Relaxed crystal structures

SrV2H6 (P6/mmm), relaxed in r2SCAN:
{"group": "P6/mmm", "cell": {"a": 4.473, "c": 5.082}, "sites": [["Sr", "1a", 0, 0, 0], ["V", "2d", "1/3", "2/3", 0.5], ["H", "6i", 0.5, 0, 0.2603]]}

TaVH2 (P2/m), relaxed in r2SCAN:
{"group": "P2/m", "cell": {"a": 2.873, "b": 4.636, "c": 2.874, "beta": 107.97}, "sites": [["V", "1d", 0.5, 0, 0], ["Ta", "1f", 0, 0.5, 0.5], ["H", "2i", 0, 0.2271, 0]]}

VCrH2 (P2/m), relaxed in r2SCAN:
{"group": "P2/m", "cell": {"a": 2.767, "b": 4.441, "c": 2.825, "beta": 101.77}, "sites": [["V", "1d", 0.5, 0, 0], ["Cr", "1f", 0, 0.5, 0.5], ["H", "2i", 0, 0.2586, 0]]}

TiVH2 (P2/m), relaxed in r2SCAN:
{"group": "P2/m", "cell": {"a": 2.794, "b": 4.535, "c": 2.874, "beta": 107.24}, "sites": [["V", "1d", 0.5, 0, 0], ["Ti", "1f", 0, 0.5, 0.5], ["H", "2i", 0, 0.2407, 0]]}

V3MoH4 (C2/m), relaxed in r2SCAN:
{"group": "C2/m", "cell": {"a": 5.52, "b": 9.09, "c": 3.215, "beta": 125.57}, "sites": [["Mo", "2a", 0, 0, 0], ["V", "2b", 0, 0.5, 0], ["V", "4h", 0, 0.2531, 0.5], ["H", "8j", 0.2548, 0.129, -0.0098]]}

TaV3H4 (C2/m), relaxed in r2SCAN:
{"group": "C2/m", "cell": {"a": 5.563, "b": 9.157, "c": 3.282, "beta": 125.86}, "sites": [["Ta", "2a", 0, 0, 0], ["V", "2b", 0, 0.5, 0], ["V", "4h", 0, 0.252, 0.5], ["H", "8j", 0.2612, 0.1316, -0.0154]]}

VH (I-4m2), relaxed in r2SCAN:
{"group": "I-4m2", "cell": {"a": 3.216, "c": 3.188}, "sites": [["V", "2a", 0, 0, 0], ["H", "2c", 0, 0.5, 0.25]]}

VH (I-4m2), no spin, relaxed in r2SCAN:
{"group": "I-4m2", "cell": {"a": 3.155, "c": 3.155}, "sites": [["V", "2a", 0, 0, 0], ["H", "2c", 0, 0.5, 0.25]]}

TaV3H4 (C2/m), relaxed in PBEsol:
{"group": "C2/m", "cell": {"a": 5.531, "b": 9.13, "c": 3.239, "beta": 125.58}, "sites": [["Ta", "2a", 0, 0, 0], ["V", "2b", 0, 0.5, 0], ["V", "4h", 0, 0.252, 0.5], ["H", "8j", 0.2616, 0.1318, -0.0181]]}
